Relaxed structures from a DFT study of Bi on W's site at the 1/2⟨111⟩ screw dislocation in W (Im-3m)

They can include metastable forms and reference structures, such as a clean host or a free molecule. Learned potentials proposed many of the starting structures, and made any amorphous part.

The defect in the dipole's cell (BiW692), relaxed in PBEsol with the first 510 atoms held:
693
Lattice="27.0911 -24.573 1.3645 27.0911 24.573 -1.3645 0 0 8.1959" pbc="T T T"
W 27.739 21.22 -1.048
W 14.846 12.286 -0.56
W 38.057 12.286 -0.622
W 18.725 10.058 -0.394
W 34.188 10.056 -0.444
W 18.725 14.513 -0.394
W 34.188 14.516 -0.444
W 18.73 5.598 -0.292
W 22.596 7.825 -0.271
W 30.321 7.82 -0.297
W 26.46 10.053 -0.285
W 22.595 12.285 -0.315
W 30.324 12.285 -0.341
W 26.46 14.517 -0.285
W 22.596 16.746 -0.27
W 30.321 16.75 -0.297
W 30.312 3.35 -0.165
W 26.457 5.587 -0.202
W 26.457 18.983 -0.201
W 30.312 21.222 -0.164
W 18.73 1.13 -0.056
W 9.648 3.382 -0.082
W 22.593 3.359 -0.137
W 44.512 5.593 -0.102
W 26.447 1.117 -0.048
W 26.448 23.455 -0.047
W 40.648 3.377 0.072
W 9.663 7.834 0.073
W 18.719 -3.354 0.215
W 34.16 -3.37 0.227
W 14.889 -1.138 0.218
W 38.027 -1.144 0.23
W 40.638 7.83 0.151
W 47.11 -3.366 0.29
W 13.558 5.616 0.33
W 13.552 10.061 0.293
W 4.501 -1.111 0.377
W 43.255 -1.134 0.372
W 50.966 -1.122 0.412
W 36.764 5.599 0.416
W 36.767 10.057 0.356
W 36.767 14.515 0.355
W 14.84 -5.6 0.491
W 8.349 1.134 0.536
W 47.103 1.11 0.531
W 17.436 7.83 0.506
W 32.897 7.823 0.546
W 17.432 12.285 0.46
W 32.9 12.285 0.502
W 32.897 16.749 0.546
W 38.052 -10.062 0.614
W 38.046 -5.617 0.577
W 21.306 10.056 0.584
W 29.036 10.053 0.603
W 25.172 12.285 0.616
W 21.306 14.514 0.584
W 29.035 14.518 0.603
W 13.577 1.143 0.677
W 36.715 1.137 0.689
W 17.444 3.369 0.681
W 32.885 3.353 0.693
W 21.307 5.595 0.679
W 29.031 5.586 0.688
W 25.172 7.822 0.658
W 25.172 16.748 0.659
W 21.307 18.976 0.68
W 29.031 18.985 0.689
W 10.966 -7.831 0.756
W 41.941 -7.835 0.835
W 10.956 -3.378 0.835
W 25.167 3.355 0.781
W 43.236 3.365 0.773
W 25.166 21.217 0.783
W 21.302 1.125 0.865
W 29.02 1.113 0.852
W 8.365 5.604 0.854
W 43.219 7.826 0.924
W 7.092 -5.594 1.009
W 41.956 -3.383 0.989
W 17.446 -1.116 1.026
W 25.157 -1.118 0.955
W 32.874 -1.131 0.963
W 45.821 -5.601 1.074
W 39.346 1.143 1.141
W 12.257 3.415 1.137
W 39.347 5.603 1.138
W 12.257 7.837 1.137
W 39.348 10.059 1.138
W 49.684 -3.36 1.23
W 7.067 -1.116 1.246
W 17.422 -5.593 1.263
W 36.739 -3.383 1.285
W 45.821 -1.131 1.311
W 16.141 10.059 1.327
W 35.477 12.286 1.317
W 16.141 14.512 1.328
W 36.754 -7.834 1.438
W 13.556 -3.378 1.437
W 3.211 1.126 1.408
W 49.675 1.114 1.422
W 16.149 5.603 1.419
W 35.477 7.826 1.351
W 35.476 16.746 1.351
W 13.547 -12.287 1.528
W 13.547 -7.831 1.515
W 35.459 3.365 1.501
W 20.017 7.828 1.501
W 23.884 10.054 1.53
W 31.611 10.053 1.461
W 20.015 12.285 1.454
W 27.748 12.285 1.518
W 23.884 14.516 1.531
W 31.611 14.518 1.461
W 20.017 16.743 1.502
W 10.935 1.141 1.594
W 41.98 1.137 1.584
W 7.069 3.37 1.591
W 45.81 3.354 1.582
W 23.882 5.591 1.617
W 31.605 5.588 1.551
W 27.747 7.82 1.56
W 27.747 16.75 1.561
W 23.882 18.98 1.618
W 31.605 18.983 1.552
W 40.643 -10.062 1.658
W 40.648 -5.617 1.696
W 16.163 1.133 1.737
W 31.592 1.111 1.744
W 20.019 3.365 1.655
W 27.739 3.351 1.683
W 27.739 21.22 1.684
W 9.673 -5.6 1.781
W 23.876 1.121 1.778
W 27.728 -23.452 1.859
W 44.527 -7.831 1.871
W 20.012 -1.111 1.896
W 27.729 -1.121 1.861
W 35.441 -1.134 1.903
W 10.956 5.617 1.943
W 41.931 5.599 1.859
W 41.928 10.058 1.919
W 44.535 -3.37 2.048
W 40.669 -1.142 2.046
W 5.793 -3.355 2.058
W 16.145 -3.365 2.138
W 9.624 -1.138 2.056
W 38.057 7.83 2.124
W 38.057 12.286 2.11
W 35.455 -5.603 2.22
W 1.929 -1.114 2.218
W 48.393 -1.127 2.232
W 38.048 3.378 2.202
W 14.85 7.834 2.201
W 14.846 12.286 2.172
W 16.128 -7.826 2.288
W 5.783 1.13 2.329
W 52.247 1.117 2.321
W 18.725 10.058 2.338
W 34.188 10.056 2.288
W 18.725 14.513 2.338
W 34.188 14.516 2.288
W 44.537 1.116 2.394
W 14.865 3.382 2.354
W 18.73 5.598 2.44
W 34.182 5.592 2.377
W 30.321 7.82 2.435
W 26.46 10.053 2.447
W 22.595 12.285 2.417
W 30.324 12.285 2.391
W 26.46 14.517 2.447
W 30.321 16.75 2.435
W 39.348 -12.287 2.501
W 12.256 -10.059 2.502
W 39.347 -7.838 2.502
W 12.257 -5.603 2.502
W 39.347 -3.416 2.502
W 12.258 -1.144 2.499
W 26.457 5.587 2.53
W 22.596 7.825 2.461
W 22.596 16.746 2.462
W 26.457 18.983 2.531
W 34.158 1.115 2.613
W 9.648 3.382 2.65
W 22.593 3.359 2.595
W 30.312 3.35 2.567
W 44.512 5.593 2.63
W 30.312 21.222 2.568
W 18.73 1.13 2.676
W 26.447 1.117 2.684
W 26.448 23.455 2.685
W 43.239 -5.604 2.786
W 22.584 -1.114 2.787
W 30.302 -1.126 2.774
W 40.648 3.377 2.804
W 9.663 7.834 2.805
W 8.368 -3.366 2.867
W 18.719 -3.354 2.947
W 40.638 7.83 2.883
W 34.16 -3.37 2.959
W 47.11 -3.366 3.022
W 14.889 -1.138 2.95
W 38.027 -1.144 2.962
W 13.552 10.061 3.025
W 4.501 -1.111 3.109
W 43.255 -1.134 3.104
W 50.966 -1.122 3.144
W 13.558 5.616 3.062
W 36.764 5.599 3.148
W 36.767 10.057 3.088
W 36.767 14.515 3.087
W 14.84 -5.6 3.223
W 17.436 7.83 3.238
W 17.432 12.285 3.192
W 32.9 12.285 3.234
W 38.052 -14.512 3.345
W 14.837 -10.058 3.283
W 38.052 -10.062 3.346
W 38.046 -5.617 3.309
W 8.349 1.134 3.268
W 47.103 1.11 3.263
W 32.897 7.823 3.278
W 21.306 10.056 3.316
W 29.036 10.053 3.335
W 25.172 12.285 3.348
W 21.306 14.514 3.316
W 29.035 14.518 3.335
W 32.897 16.749 3.278
W 13.577 1.143 3.409
W 36.715 1.138 3.421
W 17.444 3.369 3.413
W 32.885 3.353 3.425
W 21.307 5.595 3.411
W 29.031 5.586 3.42
W 25.172 7.822 3.39
W 25.172 16.748 3.391
W 21.307 18.976 3.412
W 29.031 18.985 3.421
W 10.966 -7.831 3.488
W 25.167 3.355 3.513
W 43.236 3.365 3.505
W 25.166 21.217 3.515
W 41.941 -7.835 3.567
W 10.956 -3.378 3.567
W 21.302 1.125 3.597
W 29.02 1.113 3.584
W 8.365 5.604 3.586
W 7.092 -5.594 3.741
W 41.956 -3.383 3.721
W 25.157 -1.118 3.687
W 32.874 -1.131 3.695
W 43.219 7.826 3.656
W 45.821 -5.601 3.806
W 17.446 -1.116 3.758
W 39.346 1.143 3.873
W 12.257 3.415 3.869
W 39.347 5.603 3.87
W 12.257 7.837 3.869
W 39.348 10.059 3.87
W 17.422 -5.593 3.995
W 36.739 -3.383 4.017
W 49.684 -3.36 3.962
W 7.067 -1.116 3.978
W 45.821 -1.131 4.042
W 35.477 12.286 4.049
W 3.211 1.126 4.14
W 35.477 7.826 4.083
W 16.141 10.059 4.059
W 16.141 14.512 4.06
W 35.476 16.746 4.083
W 13.547 -7.831 4.247
W 36.754 -7.834 4.17
W 13.556 -3.378 4.169
W 49.675 1.114 4.154
W 35.459 3.365 4.233
W 16.149 5.603 4.151
W 20.017 7.828 4.233
W 31.611 10.053 4.193
W 20.015 12.285 4.186
W 31.611 14.518 4.193
W 20.017 16.743 4.234
W 13.547 -12.287 4.26
W 10.935 1.141 4.326
W 41.98 1.137 4.316
W 7.069 3.37 4.323
W 45.811 3.354 4.314
W 23.882 5.591 4.349
W 31.605 5.588 4.283
W 27.747 7.82 4.292
W 23.884 10.054 4.262
W 27.748 12.285 4.25
W 23.884 14.516 4.263
W 27.747 16.75 4.293
W 31.605 18.983 4.283
W 40.643 -10.062 4.39
W 40.648 -5.617 4.428
W 20.019 3.365 4.387
W 27.739 3.351 4.415
W 23.882 18.98 4.35
W 27.739 21.22 4.416
W 9.673 -5.6 4.513
W 16.163 1.133 4.469
W 23.876 1.121 4.51
W 31.592 1.111 4.475
W 27.728 -23.452 4.591
W 44.527 -7.831 4.603
W 20.012 -1.111 4.628
W 27.729 -1.121 4.593
W 35.441 -1.134 4.635
W 41.931 5.599 4.591
W 10.956 5.617 4.675
W 41.928 10.058 4.651
W 5.793 -3.355 4.79
W 44.535 -3.37 4.78
W 9.624 -1.138 4.788
W 40.669 -1.142 4.778
W 38.057 12.286 4.842
W 16.145 -3.365 4.87
W 38.048 3.378 4.934
W 14.85 7.834 4.933
W 38.057 7.83 4.856
W 14.846 12.286 4.904
W 16.128 -7.827 5.02
W 35.455 -5.603 4.952
W 1.929 -1.114 4.95
W 48.393 -1.127 4.964
W 34.188 10.056 5.02
W 34.188 14.516 5.02
W 5.783 1.13 5.061
W 44.537 1.116 5.126
W 52.247 1.117 5.053
W 14.865 3.382 5.086
W 34.182 5.592 5.109
W 18.725 10.058 5.07
W 22.595 12.285 5.149
W 30.324 12.285 5.123
W 18.725 14.513 5.07
W 39.348 -12.287 5.233
W 12.256 -10.059 5.234
W 39.347 -7.838 5.234
W 12.257 -5.603 5.234
W 39.347 -3.416 5.234
W 12.258 -1.144 5.231
W 18.73 5.598 5.172
W 22.596 7.825 5.193
W 30.321 7.82 5.167
W 26.46 10.053 5.179
W 26.46 14.517 5.179
W 22.596 16.746 5.194
W 30.321 16.75 5.167
W 34.158 1.115 5.345
W 22.593 3.359 5.327
W 30.312 3.35 5.299
W 26.457 5.587 5.262
W 26.457 18.983 5.263
W 30.312 21.222 5.3
W 18.73 1.13 5.408
W 26.447 1.117 5.416
W 9.648 3.382 5.382
W 44.512 5.593 5.362
W 26.448 23.455 5.417
W 43.239 -5.604 5.518
W 22.584 -1.114 5.519
W 30.302 -1.126 5.506
W 40.648 3.377 5.536
W 9.663 7.834 5.537
W 8.368 -3.366 5.599
W 40.638 7.83 5.615
W 18.719 -3.354 5.679
W 34.16 -3.37 5.691
W 14.889 -1.138 5.682
W 38.027 -1.144 5.694
W 47.11 -3.366 5.754
W 4.501 -1.111 5.841
W 43.255 -1.134 5.836
W 13.558 5.616 5.794
W 13.552 10.061 5.757
W 36.767 10.057 5.819
W 36.767 14.515 5.819
W 50.966 -1.122 5.876
W 36.764 5.599 5.88
W 17.432 12.285 5.924
W 14.837 -10.058 6.015
W 14.84 -5.6 5.955
W 38.046 -5.617 6.041
W 8.349 1.134 6
W 47.103 1.11 5.995
W 17.436 7.83 5.97
W 32.897 7.823 6.01
W 21.306 10.056 6.048
W 32.9 12.285 5.966
W 21.306 14.514 6.048
W 32.897 16.749 6.01
W 38.052 -14.512 6.077
W 38.052 -10.062 6.078
W 13.577 1.143 6.141
W 17.444 3.369 6.145
W 21.307 5.595 6.143
W 25.172 7.822 6.122
W 29.036 10.053 6.067
W 25.172 12.285 6.08
W 29.035 14.518 6.067
W 25.172 16.748 6.123
W 21.307 18.976 6.144
W 10.966 -7.831 6.22
W 36.715 1.138 6.153
W 25.167 3.355 6.245
W 32.885 3.353 6.157
W 43.236 3.365 6.237
W 29.031 5.586 6.152
W 29.031 18.985 6.153
W 25.166 21.217 6.247
W 41.941 -7.835 6.299
W 10.956 -3.378 6.299
W 21.302 1.125 6.329
W 29.02 1.113 6.316
W 8.365 5.604 6.318
W 25.157 -1.118 6.419
W 32.874 -1.131 6.427
W 43.219 7.826 6.388
W 7.092 -5.594 6.473
W 45.821 -5.601 6.538
W 41.956 -3.383 6.453
W 17.446 -1.116 6.49
W 39.346 1.143 6.604
W 12.257 3.415 6.601
W 39.347 5.603 6.602
W 12.257 7.837 6.601
W 39.348 10.059 6.602
W 17.422 -5.593 6.727
W 36.739 -3.383 6.749
W 49.684 -3.36 6.693
W 7.067 -1.116 6.71
W 45.821 -1.131 6.774
W 35.477 7.826 6.815
W 16.141 10.059 6.791
W 35.477 12.286 6.781
W 16.141 14.512 6.792
W 35.476 16.746 6.815
W 36.754 -7.834 6.902
W 13.556 -3.378 6.901
W 3.211 1.126 6.872
W 49.675 1.114 6.886
W 16.149 5.603 6.883
W 31.611 10.053 6.925
W 20.015 12.285 6.918
W 31.611 14.518 6.926
W 13.547 -12.287 6.992
W 13.547 -7.831 6.979
W 41.98 1.137 7.048
W 35.459 3.365 6.965
W 45.81 3.354 7.046
W 31.605 5.588 7.015
W 20.017 7.828 6.965
W 27.747 7.82 7.024
W 23.884 10.054 6.994
W 27.748 12.285 6.982
W 23.884 14.516 6.995
W 20.017 16.743 6.966
W 27.747 16.75 7.025
W 31.605 18.983 7.016
W 40.643 -10.062 7.122
W 10.935 1.141 7.058
W 7.069 3.37 7.055
W 20.019 3.365 7.119
W 27.739 3.351 7.147
W 23.882 5.591 7.081
W 23.882 18.98 7.082
W 9.673 -5.6 7.245
W 40.648 -5.617 7.16
W 16.163 1.133 7.201
W 23.876 1.121 7.242
W 31.592 1.111 7.208
W 27.728 -23.452 7.323
W 44.527 -7.831 7.335
W 27.729 -1.121 7.325
W 41.931 5.599 7.323
W 20.012 -1.111 7.36
W 35.441 -1.134 7.367
W 10.956 5.617 7.407
W 41.928 10.058 7.383
W 5.793 -3.355 7.522
W 44.535 -3.37 7.512
W 9.624 -1.138 7.52
W 40.669 -1.142 7.51
W 16.145 -3.365 7.602
W 38.057 7.83 7.588
W 35.455 -5.603 7.684
W 1.929 -1.114 7.682
W 48.393 -1.127 7.696
W 38.048 3.378 7.666
W 14.85 7.834 7.665
W 16.128 -7.827 7.752
W 5.783 1.13 7.793
W 52.247 1.117 7.785
W 14.865 3.382 7.819
W 34.182 5.592 7.841
W 44.537 1.116 7.858
W 39.348 -12.287 7.966
W 12.256 -10.059 7.966
W 39.347 -7.838 7.966
W 12.257 -5.603 7.966
W 39.347 -3.416 7.966
W 12.258 -1.144 7.963
W 34.158 1.115 8.077
W 43.239 -5.604 8.25
W 30.302 -1.126 8.238
W 8.368 -3.366 8.331
W 22.584 -1.114 8.251
W 14.837 -10.058 8.748
W 38.052 -14.512 8.809
W 4.496 3.362 0.618
W 47.088 5.587 0.723
W 29.012 -3.355 1.043
W 25.146 -18.991 1.107
W 25.146 -5.581 1.108
W 21.291 -3.35 1.072
W 32.877 -18.976 1.198
W 21.278 -16.756 1.203
W 29.015 -16.758 1.174
W 25.133 -14.536 1.179
W 21.268 -12.286 1.246
W 29.028 -12.286 1.214
W 25.134 -10.036 1.179
W 21.278 -7.816 1.204
W 29.015 -7.814 1.175
W 32.877 -5.596 1.199
W 32.886 -14.515 1.301
W 32.886 -10.057 1.301
W 17.412 -14.517 1.351
W 17.412 -10.055 1.351
W 36.76 -12.287 1.468
W 23.864 -21.223 1.955
W 27.723 -18.987 2.02
W 27.723 -5.585 2.021
W 31.587 -3.362 1.984
W 23.864 -3.349 1.956
W 23.849 -16.766 2.073
W 31.592 -16.748 2.137
W 27.759 -14.586 2.079
W 23.78 -12.286 2.097
W 27.759 -9.985 2.08
W 23.85 -7.806 2.074
W 31.592 -7.824 2.138
W 19.997 -5.586 2.088
W 19.987 -14.52 2.177
W 31.608 -12.286 2.182
W 19.988 -10.052 2.178
W 35.467 -14.513 2.312
W 16.123 -12.287 2.322
W 35.467 -10.06 2.313
W 48.381 3.347 2.438
W 26.437 -21.221 2.856
W 26.438 -3.352 2.857
W 22.571 -18.99 2.953
W 30.298 -18.98 2.956
W 26.433 -16.768 2.978
W 22.554 -14.527 3.036
Bi 26.44 -12.286 3.023
W 22.554 -10.045 3.036
W 26.433 -7.804 2.979
W 22.571 -5.583 2.954
W 30.299 -5.592 2.957
W 18.704 -16.751 3.093
W 34.171 -16.744 3.133
W 30.314 -14.524 3.056
W 18.7 -12.286 3.134
W 30.314 -10.047 3.056
W 18.704 -7.822 3.093
W 34.171 -7.829 3.134
W 34.176 -12.286 3.182
W 4.495 3.364 3.349
W 47.087 5.586 3.455
W 29.012 -21.216 3.773
W 25.146 -18.99 3.839
W 25.146 -5.582 3.84
W 29.012 -3.356 3.775
W 21.29 -3.348 3.803
W 32.876 -18.975 3.929
W 21.279 -16.755 3.936
W 29.018 -16.762 3.912
W 25.105 -14.585 3.947
W 25.105 -9.986 3.947
W 21.279 -7.817 3.936
W 29.018 -7.81 3.913
W 32.876 -5.596 3.931
W 32.885 -14.516 4.034
W 21.264 -12.286 3.985
W 29.09 -12.286 3.986
W 32.885 -10.057 4.034
W 17.413 -14.517 4.082
W 17.414 -10.056 4.082
W 36.763 -12.287 4.2
W 23.864 -21.225 4.687
W 31.586 -3.364 4.715
W 23.864 -3.348 4.687
W 27.724 -18.987 4.753
W 23.851 -16.762 4.812
W 23.851 -7.81 4.813
W 19.996 -5.586 4.82
W 27.724 -5.585 4.754
W 31.592 -16.749 4.87
W 19.986 -14.52 4.91
W 27.73 -14.533 4.85
W 23.836 -12.286 4.863
W 31.603 -12.286 4.92
W 19.987 -10.052 4.91
W 27.731 -10.039 4.851
W 31.592 -7.823 4.871
W 35.468 -14.514 5.044
W 35.468 -10.059 5.044
W 16.125 -12.286 5.054
W 48.382 3.349 5.17
W 26.437 -21.22 5.588
W 26.437 -3.353 5.59
W 22.568 -18.995 5.685
W 30.3 -18.982 5.69
W 26.435 -16.766 5.716
W 26.435 -7.806 5.717
W 22.568 -5.578 5.686
W 30.3 -5.59 5.691
W 18.706 -16.751 5.825
W 22.553 -14.526 5.773
W 30.313 -14.526 5.793
W 26.433 -12.286 5.827
W 22.553 -10.046 5.773
W 30.313 -10.046 5.794
W 18.705 -7.822 5.826
W 34.171 -16.743 5.866
W 18.699 -12.286 5.868
W 34.182 -12.286 5.915
W 34.171 -7.83 5.866
W 4.495 3.363 6.081
W 47.087 5.586 6.188
W 29.012 -21.218 6.505
W 29.012 -3.355 6.506
W 21.291 -3.349 6.536
W 25.144 -18.989 6.57
W 29.01 -16.748 6.637
W 29.01 -7.824 6.638
W 25.144 -5.583 6.571
W 32.878 -18.976 6.661
W 21.281 -16.757 6.666
W 25.134 -14.533 6.655
W 21.279 -12.286 6.708
W 29.03 -12.286 6.69
W 25.134 -10.038 6.655
W 21.281 -7.815 6.667
W 32.878 -5.596 6.662
W 17.412 -14.518 6.814
W 32.885 -14.513 6.764
W 17.412 -10.055 6.813
W 32.885 -10.06 6.764
W 36.761 -12.287 6.932
W 23.865 -21.225 7.42
W 31.586 -3.364 7.448
W 23.864 -3.347 7.421
W 27.726 -18.985 7.486
W 23.857 -16.753 7.545
W 23.857 -7.819 7.546
W 27.726 -5.587 7.487
W 31.59 -16.75 7.603
W 19.987 -14.518 7.643
W 27.729 -14.534 7.57
W 23.837 -12.286 7.584
W 19.987 -10.055 7.643
W 27.73 -10.038 7.571
W 31.59 -7.822 7.604
W 19.995 -5.586 7.553
W 31.593 -12.286 7.653
W 35.468 -14.514 7.777
W 16.125 -12.286 7.786
W 35.468 -10.059 7.777
W 48.382 3.349 7.903
W 26.438 -21.22 8.319
W 26.438 -3.353 8.321
W 22.57 -18.991 8.415
W 30.302 -18.985 8.419
W 26.431 -16.767 8.437
W 26.431 -12.286 8.415
W 26.431 -7.805 8.437
W 22.571 -5.582 8.416
W 30.302 -5.587 8.42
W 22.555 -14.529 8.494
W 30.314 -14.522 8.514
W 30.314 -10.05 8.515
W 22.555 -10.043 8.494
W 18.705 -16.751 8.557
W 34.17 -16.744 8.596
W 18.694 -12.286 8.598
W 34.179 -12.286 8.644
W 18.705 -7.823 8.557
W 34.17 -7.829 8.597
W 29.012 -21.218 9.238
